Relaxed surfaces of NbNi4As2 (P42/mnm)

Miller indices refer to the conventional cell with roughly a = 7.0 Å, c = 3.7 Å. A slab's termination, or an adsorbate's site, needn't be the most stable one. Unless it was free, the lattice is the bulk crystal's, which may come from another functional.

A (110) slab (16 As, 8 Nb and 32 Ni atoms), relaxed in RPBE with the first 24 atoms held:
56
Lattice="3.7444 0 0 0 19.982 0 0 0 24.771" pbc="T T F"
Nb 0 0 11.13
As 1.872 2.171 11.13
Nb 1.872 4.995 11.13
As 1.872 7.82 11.13
Nb 0 9.991 11.13
As 1.872 12.162 11.13
Nb 1.872 14.986 11.13
As 1.872 17.811 11.13
Ni 0 2.861 12.385
Ni 0 7.13 12.385
Ni 0 12.852 12.385
Ni 0 17.121 12.385
Ni 1.872 1.256 13.264
As 0 4.995 13.3
Ni 1.872 8.735 13.264
Ni 1.872 11.247 13.264
As 0 14.986 13.3
Ni 1.872 18.726 13.264
As 0 0 13.954
Ni 1.872 3.74 13.99
Ni 1.872 6.251 13.99
As 0 9.991 13.954
Ni 1.872 13.731 13.99
Ni 1.872 16.242 13.99
Ni 0 2.242 7.623
Ni 0 17.74 7.623
As 0 0 8.151
As 0 9.991 8.297
Ni 1.872 3.693 8.426
Ni 1.872 16.289 8.426
As 0 5.02 8.509
As 0 14.962 8.509
Ni 1.872 6.29 8.562
Ni 1.872 13.692 8.562
Ni 1.872 1.25 9.008
Ni 1.872 8.759 9.036
Ni 1.872 11.223 9.036
Ni 1.872 18.732 9.008
Ni 0 7.183 9.839
Ni 0 12.799 9.839
Ni 0 3.046 9.921
Ni 0 16.936 9.921
Ni 0 2.261 14.938
Ni 0 17.721 14.938
Ni 0 7.817 15.015
Ni 0 12.165 15.015
Nb 0 5.038 15.836
Nb 1.872 9.991 15.751
Nb 0 14.944 15.836
Nb 1.872 0 15.979
As 1.872 7.162 16.324
As 1.872 12.82 16.324
As 1.872 2.918 16.381
As 1.872 17.064 16.381
Ni 0 1.204 17.21
Ni 0 18.778 17.21

A (110) slab (16 As, 8 Nb and 32 Ni atoms), relaxed in RPBE with the first 30 atoms held:
56
Lattice="3.7444 0 0 0 19.982 0 0 0 24.771" pbc="T T F"
Ni 0 2.242 6.373
Ni 0 17.74 6.373
As 0 0 6.901
As 0 9.991 7.047
Ni 1.872 3.693 7.176
Ni 1.872 16.289 7.176
As 0 5.02 7.259
Ni 1.872 6.29 7.312
Ni 1.872 13.692 7.312
As 0 14.962 7.259
Ni 1.872 1.25 7.758
Ni 1.872 8.759 7.786
Ni 1.872 11.223 7.786
Ni 1.872 18.732 7.758
Ni 0 7.183 8.589
Ni 0 12.799 8.589
Ni 0 3.046 8.671
Ni 0 16.936 8.671
Nb 0 0 9.88
As 1.872 2.171 9.88
Nb 1.872 4.995 9.88
As 1.872 7.82 9.88
Nb 0 9.991 9.88
As 1.872 12.162 9.88
Nb 1.872 14.986 9.88
As 1.872 17.811 9.88
Ni 0 2.861 11.135
Ni 0 7.13 11.135
Ni 0 12.852 11.135
Ni 0 17.121 11.135
As 0 5.003 11.965
As 0 14.979 11.965
Ni 1.872 1.301 12.075
Ni 1.872 8.702 12.056
Ni 1.872 11.28 12.056
Ni 1.872 18.681 12.075
As 0 0 12.608
As 0 9.991 12.672
Ni 1.872 3.742 12.807
Ni 1.872 6.294 12.818
Ni 1.872 13.688 12.818
Ni 1.872 16.24 12.807
Ni 0 2.251 13.692
Ni 0 17.731 13.692
Ni 0 7.841 13.796
Ni 0 12.141 13.796
Nb 0 5.051 14.537
Nb 1.872 9.991 14.503
Nb 0 14.931 14.537
Nb 1.872 0 14.7
As 1.872 2.903 15.15
As 1.872 7.186 15.117
As 1.872 12.796 15.117
As 1.872 17.079 15.15
Ni 0 1.196 15.953
Ni 0 18.786 15.953

A (110) slab (16 As, 8 Nb and 32 Ni atoms), relaxed in RPBE with the first 30 atoms held:
56
Lattice="3.7444 0 0 0 19.982 0 0 0 24.771" pbc="T T F"
Ni 0 1.204 6.311
Ni 0 18.778 6.311
As 1.872 2.918 7.14
As 1.872 17.064 7.14
As 1.872 7.162 7.197
As 1.872 12.82 7.197
Nb 1.872 0 7.542
Nb 0 5.038 7.685
Nb 0 14.944 7.685
Nb 1.872 9.991 7.77
Ni 0 7.817 8.506
Ni 0 12.165 8.506
Ni 0 2.261 8.583
Ni 0 17.721 8.583
Ni 1.872 3.74 9.531
Ni 1.872 6.251 9.531
Ni 1.872 13.731 9.531
Ni 1.872 16.242 9.531
As 0 0 9.567
As 0 9.991 9.567
As 0 4.995 10.221
As 0 14.986 10.221
Ni 1.872 1.256 10.257
Ni 1.872 8.735 10.257
Ni 1.872 11.247 10.257
Ni 1.872 18.726 10.257
Ni 0 2.861 11.135
Ni 0 7.13 11.135
Ni 0 12.852 11.135
Ni 0 17.121 11.135
Nb 0 0 12.388
As 1.872 2.183 12.402
Nb 1.872 5.039 12.394
As 1.872 7.808 12.391
As 1.872 12.174 12.391
Nb 1.872 14.943 12.394
As 1.872 17.799 12.402
Nb 0 9.991 12.452
Ni 0 3.057 13.603
Ni 0 16.925 13.603
Ni 0 7.182 13.688
Ni 0 12.8 13.688
Ni 1.872 1.25 14.517
Ni 1.872 8.76 14.486
Ni 1.872 11.222 14.486
Ni 1.872 18.732 14.517
As 0 5.022 15.024
Ni 1.872 6.293 14.967
Ni 1.872 13.689 14.967
As 0 14.96 15.024
Ni 1.872 3.696 15.1
Ni 1.872 16.286 15.1
As 0 9.991 15.247
As 0 0 15.371
Ni 0 2.243 15.899
Ni 0 17.739 15.899

A (110) slab with H added as an adsorbate (32 As, 1 H, 16 Nb and 64 Ni atoms), relaxed in RPBE with the first 60 atoms held:
113
Lattice="7.4888 0 0 0 19.982 0 0 0 24.771" pbc="T T F"
Ni 0 2.242 6.373
Ni 3.744 2.242 6.373
Ni 0 17.74 6.373
Ni 3.744 17.74 6.373
As 0 0 6.901
As 3.744 0 6.901
As 0 9.991 7.047
As 3.744 9.991 7.047
Ni 1.872 3.693 7.176
Ni 5.617 3.693 7.176
Ni 1.872 16.289 7.176
Ni 5.617 16.289 7.176
As 0 5.02 7.259
As 3.744 5.02 7.259
Ni 1.872 6.29 7.312
Ni 5.617 6.29 7.312
Ni 1.872 13.692 7.312
Ni 5.617 13.692 7.312
As 0 14.962 7.259
As 3.744 14.962 7.259
Ni 1.872 1.25 7.758
Ni 5.617 1.25 7.758
Ni 1.872 8.759 7.786
Ni 5.617 8.759 7.786
Ni 1.872 11.223 7.786
Ni 5.617 11.223 7.786
Ni 1.872 18.732 7.758
Ni 5.617 18.732 7.758
Ni 0 7.183 8.589
Ni 3.744 7.183 8.589
Ni 0 12.799 8.589
Ni 3.744 12.799 8.589
Ni 0 3.046 8.671
Ni 3.744 3.046 8.671
Ni 0 16.936 8.671
Ni 3.744 16.936 8.671
Nb 0 0 9.88
Nb 3.744 0 9.88
As 1.872 2.171 9.88
As 5.617 2.171 9.88
Nb 1.872 4.995 9.88
Nb 5.617 4.995 9.88
As 1.872 7.82 9.88
As 5.617 7.82 9.88
Nb 0 9.991 9.88
Nb 3.744 9.991 9.88
As 1.872 12.162 9.88
As 5.617 12.162 9.88
Nb 1.872 14.986 9.88
Nb 5.617 14.986 9.88
As 1.872 17.811 9.88
As 5.617 17.811 9.88
Ni 0 2.861 11.135
Ni 3.744 2.861 11.135
Ni 0 7.13 11.135
Ni 3.744 7.13 11.135
Ni 0 12.852 11.135
Ni 3.744 12.852 11.135
Ni 0 17.121 11.135
Ni 3.744 17.121 11.135
As 0 5.003 11.962
As 3.744 5.002 11.965
As 0 14.979 11.962
As 3.744 14.98 11.965
Ni 1.87 1.301 12.074
Ni 5.619 1.301 12.074
Ni 1.873 8.702 12.057
Ni 5.616 8.702 12.057
Ni 1.873 11.28 12.057
Ni 5.616 11.28 12.057
Ni 1.87 18.681 12.074
Ni 5.619 18.681 12.074
As 0 0 12.621
As 3.744 0 12.598
As 0 9.991 12.67
As 3.744 9.991 12.674
Ni 1.867 3.741 12.813
Ni 5.622 3.741 12.813
Ni 1.872 6.292 12.82
Ni 5.617 6.292 12.82
Ni 1.872 13.689 12.82
Ni 5.617 13.689 12.82
Ni 1.867 16.241 12.813
Ni 5.622 16.241 12.813
Ni 0 2.233 13.714
Ni 3.744 2.257 13.693
Ni 0 17.749 13.714
Ni 3.744 17.725 13.693
Ni 0 7.845 13.797
Ni 3.744 7.84 13.799
Ni 0 12.137 13.797
Ni 3.744 12.142 13.799
Nb 3.744 5.05 14.536
Nb 0 5.07 14.536
Nb 1.871 9.991 14.503
Nb 5.618 9.991 14.503
Nb 0 14.912 14.536
Nb 3.744 14.932 14.536
Nb 1.916 0 14.672
Nb 5.573 0 14.672
As 1.871 7.184 15.119
As 5.618 7.184 15.119
As 1.871 12.798 15.119
As 5.618 12.798 15.119
As 1.87 2.894 15.152
As 5.619 2.894 15.152
As 1.87 17.088 15.152
As 5.619 17.088 15.152
Ni 0 1.197 15.949
Ni 0 18.785 15.949
Ni 3.744 1.201 15.959
Ni 3.744 18.781 15.959
H 0 0 17.044

A (110) slab with H added as an adsorbate (32 As, 1 H, 16 Nb and 64 Ni atoms), relaxed in RPBE with the first 60 atoms held:
113
Lattice="7.4888 0 0 0 19.982 0 0 0 24.771" pbc="T T F"
Ni 0 2.242 6.373
Ni 3.744 2.242 6.373
Ni 0 17.74 6.373
Ni 3.744 17.74 6.373
As 0 0 6.901
As 3.744 0 6.901
As 0 9.991 7.047
As 3.744 9.991 7.047
Ni 1.872 3.693 7.176
Ni 5.617 3.693 7.176
Ni 1.872 16.289 7.176
Ni 5.617 16.289 7.176
As 0 5.02 7.259
As 3.744 5.02 7.259
Ni 1.872 6.29 7.312
Ni 5.617 6.29 7.312
Ni 1.872 13.692 7.312
Ni 5.617 13.692 7.312
As 0 14.962 7.259
As 3.744 14.962 7.259
Ni 1.872 1.25 7.758
Ni 5.617 1.25 7.758
Ni 1.872 8.759 7.786
Ni 5.617 8.759 7.786
Ni 1.872 11.223 7.786
Ni 5.617 11.223 7.786
Ni 1.872 18.732 7.758
Ni 5.617 18.732 7.758
Ni 0 7.183 8.589
Ni 3.744 7.183 8.589
Ni 0 12.799 8.589
Ni 3.744 12.799 8.589
Ni 0 3.046 8.671
Ni 3.744 3.046 8.671
Ni 0 16.936 8.671
Ni 3.744 16.936 8.671
Nb 0 0 9.88
Nb 3.744 0 9.88
As 1.872 2.171 9.88
As 5.617 2.171 9.88
Nb 1.872 4.995 9.88
Nb 5.617 4.995 9.88
As 1.872 7.82 9.88
As 5.617 7.82 9.88
Nb 0 9.991 9.88
Nb 3.744 9.991 9.88
As 1.872 12.162 9.88
As 5.617 12.162 9.88
Nb 1.872 14.986 9.88
Nb 5.617 14.986 9.88
As 1.872 17.811 9.88
As 5.617 17.811 9.88
Ni 0 2.861 11.135
Ni 3.744 2.861 11.135
Ni 0 7.13 11.135
Ni 3.744 7.13 11.135
Ni 0 12.852 11.135
Ni 3.744 12.852 11.135
Ni 0 17.121 11.135
Ni 3.744 17.121 11.135
As 3.746 4.997 11.951
As 7.487 5.002 11.972
As 3.746 14.985 11.951
As 7.487 14.98 11.972
Ni 1.869 1.298 12.07
Ni 5.619 1.298 12.071
Ni 1.927 8.7 12.104
Ni 5.562 8.7 12.104
Ni 1.928 11.282 12.104
Ni 5.562 11.282 12.104
Ni 1.869 18.684 12.07
Ni 5.619 18.684 12.071
As 0 9.992 12.475
As 0 0 12.61
As 3.744 0 12.601
Ni 1.879 3.73 12.804
Ni 5.61 3.728 12.805
Ni 1.891 6.28 12.803
Ni 5.598 6.282 12.805
Ni 1.891 13.702 12.803
Ni 5.598 13.7 12.804
Ni 1.879 16.252 12.804
Ni 5.61 16.254 12.805
As 3.744 9.991 12.88
Ni 0.001 2.25 13.693
Ni 3.743 2.236 13.684
Ni 0.001 7.783 13.715
Ni 0.001 12.198 13.716
Ni 0.001 17.733 13.693
Ni 3.743 17.747 13.684
Ni 3.743 7.828 13.885
Ni 3.744 12.154 13.885
Nb 3.745 5.011 14.526
Nb 7.487 5.027 14.54
Nb 3.745 14.971 14.526
Nb 7.487 14.955 14.541
Nb 1.466 9.99 14.597
Nb 6.023 9.99 14.594
Nb 1.873 0 14.697
Nb 5.616 0 14.697
As 1.825 7.121 15.115
As 5.665 7.128 15.115
As 1.825 12.861 15.114
As 5.664 12.854 15.114
As 1.877 2.888 15.155
As 5.611 2.883 15.152
As 1.878 17.094 15.155
As 5.611 17.099 15.153
H 7.487 9.992 15.875
Ni 0 1.194 15.954
Ni 3.744 1.195 15.955
Ni 0 18.788 15.954
Ni 3.745 18.787 15.955

A (110) slab with H added as an adsorbate (32 As, 1 H, 16 Nb and 64 Ni atoms), relaxed in RPBE with the first 60 atoms held:
113
Lattice="7.4888 0 0 0 19.982 0 0 0 24.771" pbc="T T F"
Ni 0 2.242 6.373
Ni 3.744 2.242 6.373
Ni 0 17.74 6.373
Ni 3.744 17.74 6.373
As 0 0 6.901
As 3.744 0 6.901
As 0 9.991 7.047
As 3.744 9.991 7.047
Ni 1.872 3.693 7.176
Ni 5.617 3.693 7.176
Ni 1.872 16.289 7.176
Ni 5.617 16.289 7.176
As 0 5.02 7.259
As 3.744 5.02 7.259
Ni 1.872 6.29 7.312
Ni 5.617 6.29 7.312
Ni 1.872 13.692 7.312
Ni 5.617 13.692 7.312
As 0 14.962 7.259
As 3.744 14.962 7.259
Ni 1.872 1.25 7.758
Ni 5.617 1.25 7.758
Ni 1.872 8.759 7.786
Ni 5.617 8.759 7.786
Ni 1.872 11.223 7.786
Ni 5.617 11.223 7.786
Ni 1.872 18.732 7.758
Ni 5.617 18.732 7.758
Ni 0 7.183 8.589
Ni 3.744 7.183 8.589
Ni 0 12.799 8.589
Ni 3.744 12.799 8.589
Ni 0 3.046 8.671
Ni 3.744 3.046 8.671
Ni 0 16.936 8.671
Ni 3.744 16.936 8.671
Nb 0 0 9.88
Nb 3.744 0 9.88
As 1.872 2.171 9.88
As 5.617 2.171 9.88
Nb 1.872 4.995 9.88
Nb 5.617 4.995 9.88
As 1.872 7.82 9.88
As 5.617 7.82 9.88
Nb 0 9.991 9.88
Nb 3.744 9.991 9.88
As 1.872 12.162 9.88
As 5.617 12.162 9.88
Nb 1.872 14.986 9.88
Nb 5.617 14.986 9.88
As 1.872 17.811 9.88
As 5.617 17.811 9.88
Ni 0 2.861 11.135
Ni 3.744 2.861 11.135
Ni 0 7.13 11.135
Ni 3.744 7.13 11.135
Ni 0 12.852 11.135
Ni 3.744 12.852 11.135
Ni 0 17.121 11.135
Ni 3.744 17.121 11.135
As 3.75 5.001 11.963
As 7.484 5.001 11.963
As 3.749 14.981 11.963
As 7.484 14.981 11.963
Ni 1.872 1.3 12.074
Ni 5.617 1.3 12.075
Ni 1.872 8.688 12.069
Ni 5.617 8.707 12.059
Ni 1.872 11.294 12.069
Ni 5.617 11.275 12.059
Ni 1.872 18.682 12.074
Ni 5.617 18.682 12.076
As 0.001 0 12.607
As 3.744 0 12.607
As 0.01 9.991 12.684
As 3.735 9.991 12.684
Ni 1.872 3.738 12.802
Ni 5.617 3.738 12.808
Ni 1.872 6.284 12.798
Ni 5.617 6.293 12.82
Ni 1.872 13.698 12.799
Ni 5.617 13.689 12.82
Ni 1.872 16.244 12.802
Ni 5.617 16.244 12.808
Ni 0.001 2.25 13.692
Ni 3.743 2.25 13.692
Ni 0.001 17.731 13.692
Ni 3.743 17.731 13.692
Ni 0.01 7.841 13.789
Ni 3.734 7.841 13.789
Ni 0.01 12.141 13.788
Ni 3.734 12.141 13.788
Nb 0.013 5.05 14.535
Nb 3.731 5.05 14.535
Nb 5.617 9.991 14.504
Nb 0.013 14.932 14.535
Nb 3.731 14.932 14.535
Nb 1.872 9.991 14.629
Nb 1.872 0 14.7
Nb 5.617 0 14.699
As 1.872 2.9 15.15
As 5.617 2.903 15.149
As 1.872 7.149 15.101
As 5.617 7.197 15.109
As 1.872 12.833 15.1
As 5.617 12.785 15.109
As 1.872 17.082 15.15
As 5.617 17.079 15.149
Ni 3.746 1.196 15.952
Ni 7.488 1.196 15.952
Ni 3.746 18.786 15.952
Ni 7.488 18.786 15.952
H 1.872 9.993 16.435

A (110) slab with S added as an adsorbate (32 As, 16 Nb, 64 Ni and 1 S atoms), relaxed in RPBE with the first 60 atoms held:
113
Lattice="7.4888 0 0 0 19.982 0 0 0 24.771" pbc="T T F"
Ni 0 2.242 6.373
Ni 3.744 2.242 6.373
Ni 0 17.74 6.373
Ni 3.744 17.74 6.373
As 0 0 6.901
As 3.744 0 6.901
As 0 9.991 7.047
As 3.744 9.991 7.047
Ni 1.872 3.693 7.176
Ni 5.617 3.693 7.176
Ni 1.872 16.289 7.176
Ni 5.617 16.289 7.176
As 0 5.02 7.259
As 3.744 5.02 7.259
Ni 1.872 6.29 7.312
Ni 5.617 6.29 7.312
Ni 1.872 13.692 7.312
Ni 5.617 13.692 7.312
As 0 14.962 7.259
As 3.744 14.962 7.259
Ni 1.872 1.25 7.758
Ni 5.617 1.25 7.758
Ni 1.872 8.759 7.786
Ni 5.617 8.759 7.786
Ni 1.872 11.223 7.786
Ni 5.617 11.223 7.786
Ni 1.872 18.732 7.758
Ni 5.617 18.732 7.758
Ni 0 7.183 8.589
Ni 3.744 7.183 8.589
Ni 0 12.799 8.589
Ni 3.744 12.799 8.589
Ni 0 3.046 8.671
Ni 3.744 3.046 8.671
Ni 0 16.936 8.671
Ni 3.744 16.936 8.671
Nb 0 0 9.88
Nb 3.744 0 9.88
As 1.872 2.171 9.88
As 5.617 2.171 9.88
Nb 1.872 4.995 9.88
Nb 5.617 4.995 9.88
As 1.872 7.82 9.88
As 5.617 7.82 9.88
Nb 0 9.991 9.88
Nb 3.744 9.991 9.88
As 1.872 12.162 9.88
As 5.617 12.162 9.88
Nb 1.872 14.986 9.88
Nb 5.617 14.986 9.88
As 1.872 17.811 9.88
As 5.617 17.811 9.88
Ni 0 2.861 11.135
Ni 3.744 2.861 11.135
Ni 0 7.13 11.135
Ni 3.744 7.13 11.135
Ni 0 12.852 11.135
Ni 3.744 12.852 11.135
Ni 0 17.121 11.135
Ni 3.744 17.121 11.135
As 0 4.992 11.946
As 0 14.99 11.946
As 3.744 4.996 11.966
As 3.744 14.986 11.966
Ni 1.876 1.295 12.067
Ni 5.612 1.295 12.067
Ni 1.816 8.703 12.102
Ni 5.673 8.703 12.102
Ni 1.816 11.279 12.102
Ni 5.673 11.279 12.102
Ni 1.876 18.687 12.067
Ni 5.612 18.687 12.067
As 3.744 9.991 12.516
As 0 0 12.598
As 3.744 0 12.611
Ni 1.866 3.719 12.802
Ni 5.623 3.719 12.802
Ni 1.858 6.273 12.758
Ni 5.631 6.273 12.758
Ni 1.858 13.709 12.758
Ni 5.631 13.709 12.758
Ni 1.866 16.263 12.802
Ni 5.623 16.263 12.802
As 0 9.991 12.907
Ni 0 2.226 13.682
Ni 3.745 2.247 13.692
Ni 3.745 7.785 13.695
Ni 3.745 12.197 13.695
Ni 3.745 17.734 13.692
Ni 0 17.756 13.682
Ni 0 7.806 13.851
Ni 0 12.176 13.851
Nb 0 4.995 14.519
Nb 3.744 5.031 14.531
Nb 0 14.987 14.519
Nb 3.744 14.951 14.531
Nb 1.87 0 14.695
Nb 5.617 0 14.695
Nb 2.358 9.991 14.769
Nb 5.132 9.991 14.769
As 1.908 7.062 15.066
As 5.581 7.061 15.066
As 1.908 12.92 15.066
As 5.581 12.921 15.066
As 1.866 2.869 15.154
As 5.623 2.869 15.154
As 1.866 17.113 15.154
As 5.623 17.113 15.154
Ni 3.742 1.193 15.956
Ni 7.487 1.194 15.96
Ni 3.742 18.789 15.956
Ni 7.487 18.788 15.96
S 3.745 9.991 16.693

A (110) slab with S added as an adsorbate (32 As, 16 Nb, 64 Ni and 1 S atoms), relaxed in RPBE with the first 60 atoms held:
113
Lattice="7.4888 0 0 0 19.982 0 0 0 24.771" pbc="T T F"
Ni 0 1.204 6.311
Ni 3.744 1.204 6.311
Ni 0 18.778 6.311
Ni 3.744 18.778 6.311
As 1.872 2.918 7.14
As 5.617 2.918 7.14
As 1.872 17.064 7.14
As 5.617 17.064 7.14
As 1.872 7.162 7.197
As 5.617 7.162 7.197
As 1.872 12.82 7.197
As 5.617 12.82 7.197
Nb 1.872 0 7.542
Nb 5.617 0 7.542
Nb 0 5.038 7.685
Nb 3.744 5.038 7.685
Nb 0 14.944 7.685
Nb 3.744 14.944 7.685
Nb 1.872 9.991 7.77
Nb 5.617 9.991 7.77
Ni 0 7.817 8.506
Ni 3.744 7.817 8.506
Ni 0 12.165 8.506
Ni 3.744 12.165 8.506
Ni 0 2.261 8.583
Ni 3.744 2.261 8.583
Ni 0 17.721 8.583
Ni 3.744 17.721 8.583
Ni 1.872 3.74 9.531
Ni 5.617 3.74 9.531
Ni 1.872 6.251 9.531
Ni 5.617 6.251 9.531
Ni 1.872 13.731 9.531
Ni 5.617 13.731 9.531
Ni 1.872 16.242 9.531
Ni 5.617 16.242 9.531
As 0 0 9.567
As 3.744 0 9.567
As 0 9.991 9.567
As 3.744 9.991 9.567
As 0 4.995 10.221
As 3.744 4.995 10.221
As 0 14.986 10.221
As 3.744 14.986 10.221
Ni 1.872 1.256 10.257
Ni 5.617 1.256 10.257
Ni 1.872 8.735 10.257
Ni 5.617 8.735 10.257
Ni 1.872 11.247 10.257
Ni 5.617 11.247 10.257
Ni 1.872 18.726 10.257
Ni 5.617 18.726 10.257
Ni 0 2.861 11.135
Ni 3.744 2.861 11.135
Ni 0 7.13 11.135
Ni 3.744 7.13 11.135
Ni 0 12.852 11.135
Ni 3.744 12.852 11.135
Ni 0 17.121 11.135
Ni 3.744 17.121 11.135
As 5.617 2.142 12.419
As 1.872 2.176 12.38
Nb 5.617 5.009 12.431
As 1.872 7.833 12.381
As 5.617 7.822 12.38
As 1.872 12.187 12.393
As 5.617 12.187 12.393
Nb 1.872 14.945 12.354
Nb 5.617 14.941 12.35
As 1.872 17.774 12.408
As 5.617 17.768 12.392
Nb 0.02 19.966 12.401
Nb 3.724 19.966 12.401
Nb 1.872 5.055 12.462
Nb 3.746 10.03 12.455
Nb 7.487 10.03 12.455
Ni 0.021 2.891 13.645
Ni 3.723 2.891 13.645
Ni 0 16.826 13.591
Ni 3.744 16.826 13.591
Ni 3.747 7.322 13.697
Ni 7.486 7.322 13.697
Ni 0 12.861 13.686
Ni 3.745 12.861 13.686
Ni 1.872 1.189 14.468
Ni 1.872 8.822 14.477
Ni 5.617 8.82 14.475
Ni 1.872 11.271 14.498
Ni 5.617 11.27 14.498
Ni 1.872 18.683 14.525
Ni 5.617 18.694 14.482
Ni 5.617 1.241 14.585
As 3.752 5.055 14.659
As 7.481 5.055 14.659
Ni 5.617 6.334 14.947
Ni 1.872 6.351 14.947
Ni 1.872 13.716 14.966
Ni 5.617 13.717 14.963
Ni 5.617 3.678 15.091
Ni 1.872 16.263 15.09
Ni 5.617 16.26 15.077
As 0.001 14.962 15.207
As 3.743 14.962 15.207
Ni 1.872 3.771 15.264
As 0 10.021 15.254
As 3.745 10.021 15.254
As 3.76 19.921 15.336
As 7.473 19.921 15.336
Ni 3.761 17.686 15.884
Ni 7.472 17.686 15.884
Ni 0.05 2.151 16.015
Ni 3.694 2.151 16.015
S 1.872 2.591 17.089

A (110) slab (32 As, 16 Nb and 64 Ni atoms), relaxed in RPBE with the first 60 atoms held:
112
Lattice="7.4888 0 0 0 19.982 0 0 0 24.771" pbc="T T F"
Ni 0 2.242 6.373
Ni 3.744 2.242 6.373
Ni 0 17.74 6.373
Ni 3.744 17.74 6.373
As 0 0 6.901
As 3.744 0 6.901
As 0 9.991 7.047
As 3.744 9.991 7.047
Ni 1.872 3.693 7.176
Ni 5.617 3.693 7.176
Ni 1.872 16.289 7.176
Ni 5.617 16.289 7.176
As 0 5.02 7.259
As 3.744 5.02 7.259
Ni 1.872 6.29 7.312
Ni 5.617 6.29 7.312
Ni 1.872 13.692 7.312
Ni 5.617 13.692 7.312
As 0 14.962 7.259
As 3.744 14.962 7.259
Ni 1.872 1.25 7.758
Ni 5.617 1.25 7.758
Ni 1.872 8.759 7.786
Ni 5.617 8.759 7.786
Ni 1.872 11.223 7.786
Ni 5.617 11.223 7.786
Ni 1.872 18.732 7.758
Ni 5.617 18.732 7.758
Ni 0 7.183 8.589
Ni 3.744 7.183 8.589
Ni 0 12.799 8.589
Ni 3.744 12.799 8.589
Ni 0 3.046 8.671
Ni 3.744 3.046 8.671
Ni 0 16.936 8.671
Ni 3.744 16.936 8.671
Nb 0 0 9.88
Nb 3.744 0 9.88
As 1.872 2.171 9.88
As 5.617 2.171 9.88
Nb 1.872 4.995 9.88
Nb 5.617 4.995 9.88
As 1.872 7.82 9.88
As 5.617 7.82 9.88
Nb 0 9.991 9.88
Nb 3.744 9.991 9.88
As 1.872 12.162 9.88
As 5.617 12.162 9.88
Nb 1.872 14.986 9.88
Nb 5.617 14.986 9.88
As 1.872 17.811 9.88
As 5.617 17.811 9.88
Ni 0 2.861 11.135
Ni 3.744 2.861 11.135
Ni 0 7.13 11.135
Ni 3.744 7.13 11.135
Ni 0 12.852 11.135
Ni 3.744 12.852 11.135
Ni 0 17.121 11.135
Ni 3.744 17.121 11.135
As 0 5.003 11.965
As 3.744 5.003 11.965
As 0 14.979 11.965
As 3.744 14.979 11.965
Ni 1.873 1.301 12.075
Ni 5.616 1.301 12.075
Ni 1.869 8.702 12.059
Ni 5.62 8.702 12.059
Ni 1.869 11.28 12.059
Ni 5.62 11.28 12.059
Ni 1.873 18.681 12.075
Ni 5.616 18.681 12.075
As 0 0 12.608
As 3.744 0 12.61
As 0 9.991 12.681
As 3.744 9.991 12.663
Ni 1.872 3.741 12.807
Ni 5.617 3.741 12.806
Ni 1.872 6.293 12.818
Ni 5.617 6.293 12.817
Ni 1.872 13.689 12.818
Ni 5.617 13.689 12.817
Ni 1.872 16.241 12.807
Ni 5.617 16.241 12.806
Ni 0 2.251 13.691
Ni 3.745 2.253 13.693
Ni 0 17.731 13.691
Ni 3.745 17.729 13.693
Ni 0 7.841 13.802
Ni 3.744 7.843 13.794
Ni 0 12.141 13.802
Ni 3.744 12.139 13.794
Nb 0 5.049 14.538
Nb 3.745 5.052 14.538
Nb 1.882 9.991 14.505
Nb 5.607 9.991 14.505
Nb 0 14.933 14.538
Nb 3.745 14.93 14.538
Nb 1.872 0 14.7
Nb 5.617 0 14.7
As 1.875 7.181 15.117
As 5.614 7.182 15.117
As 1.875 12.801 15.117
As 5.614 12.8 15.117
As 1.871 2.903 15.151
As 5.617 2.904 15.151
As 1.871 17.079 15.151
As 5.617 17.078 15.151
Ni 3.745 1.195 15.952
Ni 7.488 1.196 15.952
Ni 3.745 18.787 15.952
Ni 7.488 18.786 15.952
